Relaxed crystal structures

SrCu2GeS4 (I222), relaxed in r2SCAN:
{"group": "I222", "cell": {"a": 6.26, "b": 6.912, "c": 7.787}, "sites": [["Sr", "2a", 0, 0, 0], ["Ge", "2c", 0, 0, 0.5], ["Cu", "4j", 0, 0.5, 0.1755], ["S", "8k", 0.2099, 0.1815, 0.333]]}

Cu2ZrGeS4 (C2/m), relaxed in r2SCAN:
{"group": "C2/m", "cell": {"a": 13.783, "b": 3.742, "c": 6.755, "beta": 117.27}, "sites": [["Cu", "4i", 0.3081, 0, 0.9588], ["Zr", "2a", 0, 0, 0], ["Ge", "2d", 0, 0.5, 0.5], ["S", "4i", 0.1203, 0, 0.7928], ["S", "4i", 0.3861, 0, 0.726]]}

Cu3GeS3Br (Pm), relaxed in r2SCAN:
{"group": "Pm", "cell": {"a": 6.493, "b": 3.821, "c": 6.257, "beta": 89.7}, "sites": [["Ge", "1a", 0, 0, 0], ["Cu", "1b", 0.4821, 0.5, 0.9618], ["Cu", "1a", 0.2807, 0, 0.5119], ["Cu", "1b", 0.8604, 0.5, 0.5032], ["S", "1a", -0.0243, 0, 0.3566], ["S", "1a", 0.32, 0, 0.8629], ["S", "1b", 0.8208, 0.5, 0.8588], ["Br", "1b", 0.4865, 0.5, 0.3651]]}

Cu2ScGeS4 (Cm), relaxed in r2SCAN:
{"group": "Im", "cell": {"a": 6.487, "b": 3.642, "c": 12.264, "beta": 89.57}, "sites": [["Sc", "2a", 0, 0, 0], ["Ge", "2a", 0.0167, 0, 0.5386], ["Cu", "2a", 0.343, 0, 0.3124], ["Cu", "2a", 0.3374, 0, 0.8076], ["S", "2a", 0.3283, 0, 0.1302], ["S", "2a", 0.6661, 0, 0.8871], ["S", "2a", 0.3415, 0, 0.6252], ["S", "2a", 0.6726, 0, 0.3836]]}

CuGeS2 (C2/m), relaxed in r2SCAN:
{"group": "C2/m", "cell": {"a": 14.084, "b": 3.735, "c": 6.321, "beta": 97.85}, "sites": [["Ge", "4i", 0.0881, 0, 0.0481], ["Cu", "4i", 0.6968, 0, 0.5615], ["S", "4i", 0.1304, 0, 0.3985], ["S", "4i", 0.6486, 0, 0.8955]]}

Cu3GeS3Cl (R3m), relaxed in r2SCAN:
{"group": "R3m", "cell": {"a": 7.471, "c": 9.649}, "sites": [["Ge", "3a", 0, 0, 0], ["Cl", "3a", 0, 0, 0.2337], ["S", "9b", 0.835, 0.165, 0.9263], ["Cu", "9b", 0.5336, 0.4664, 0.0305]]}

Cu2ZrGeS4 (Cm), relaxed in r2SCAN:
{"group": "Im", "cell": {"a": 6.597, "b": 3.737, "c": 12.04, "beta": 90.67}, "sites": [["Zr", "2a", 0, 0, 0], ["Ge", "2a", 0.0036, 0, 0.543], ["Cu", "2a", 0.3469, 0, 0.3237], ["Cu", "2a", 0.3474, 0, 0.8152], ["S", "2a", 0.3222, 0, 0.1351], ["S", "2a", 0.6773, 0, 0.8891], ["S", "2a", 0.3525, 0, 0.6272], ["S", "2a", 0.6793, 0, 0.3838]]}

Cu2HfGeS4 (Cm), relaxed in r2SCAN:
{"group": "Im", "cell": {"a": 6.588, "b": 3.72, "c": 12.01, "beta": 90.78}, "sites": [["Hf", "2a", 0, 0, 0], ["Ge", "2a", 0.0021, 0, 0.5404], ["Cu", "2a", 0.3456, 0, 0.322], ["Cu", "2a", 0.35, 0, 0.8136], ["S", "2a", 0.3181, 0, 0.133], ["S", "2a", 0.6789, 0, 0.8893], ["S", "2a", 0.3563, 0, 0.625], ["S", "2a", 0.6768, 0, 0.384]]}

Cu2TiGeS4 (Cm), relaxed in r2SCAN:
{"group": "Im", "cell": {"a": 6.451, "b": 3.608, "c": 11.957, "beta": 91.12}, "sites": [["Ti", "2a", 0, 0, 0], ["Ge", "2a", 0.0062, 0, 0.5446], ["Cu", "2a", 0.3516, 0, 0.323], ["Cu", "2a", 0.3529, 0, 0.809], ["S", "2a", 0.3173, 0, 0.1351], ["S", "2a", 0.6816, 0, 0.8967], ["S", "2a", 0.3623, 0, 0.6228], ["S", "2a", 0.6828, 0, 0.3912]]}

Cu2ZrGeS4 (P2/m), relaxed in r2SCAN:
{"group": "P2/m", "cell": {"a": 6.018, "b": 3.745, "c": 6.773, "beta": 90.55}, "sites": [["Cu", "2m", 0.383, 0, 0.1628], ["Zr", "1b", 0, 0.5, 0], ["Ge", "1c", 0, 0, 0.5], ["S", "2m", 0.2359, 0, 0.8366], ["S", "2n", 0.2411, 0.5, 0.3188]]}

Cu2ZrGeS4 (Pm), relaxed in r2SCAN:
{"group": "Pm", "cell": {"a": 6.61, "b": 3.732, "c": 6.03, "beta": 90.96}, "sites": [["Zr", "1a", 0, 0, 0], ["Ge", "1b", 0.5076, 0.5, 0.0842], ["Cu", "1a", 0.3412, 0, 0.6395], ["Cu", "1b", 0.852, 0.5, 0.6383], ["S", "1a", 0.3255, 0, 0.2669], ["S", "1a", 0.6808, 0, 0.7663], ["S", "1b", 0.8538, 0.5, 0.2563], ["S", "1b", 0.1784, 0.5, 0.7739]]}

Cu2ZrGeS4 (Pm), relaxed in PBE:
{"group": "Pm", "cell": {"a": 6.644, "b": 3.754, "c": 6.042, "beta": 90.92}, "sites": [["Zr", "1a", 0, 0, 0], ["Ge", "1b", 0.5077, 0.5, 0.0814], ["Cu", "1a", 0.3383, 0, 0.6385], ["Cu", "1b", 0.8516, 0.5, 0.6401], ["S", "1a", 0.323, 0, 0.2646], ["S", "1a", 0.679, 0, 0.7675], ["S", "1b", 0.855, 0.5, 0.2556], ["S", "1b", 0.1788, 0.5, 0.7744]]}

Cu2ZrGeS4 (P3m1), relaxed in PBE:
{"group": "P3m1", "cell": {"a": 3.708, "c": 12.677}, "sites": [["Zr", "1a", 0, 0, 0], ["Ge", "1a", 0, 0, 0.5192], ["Cu", "1b", "1/3", "2/3", 0.3013], ["Cu", "1b", "1/3", "2/3", 0.8033], ["S", "1b", "1/3", "2/3", 0.114], ["S", "1b", "1/3", "2/3", 0.6259], ["S", "1c", "2/3", "1/3", 0.3567], ["S", "1c", "2/3", "1/3", 0.8718]]}
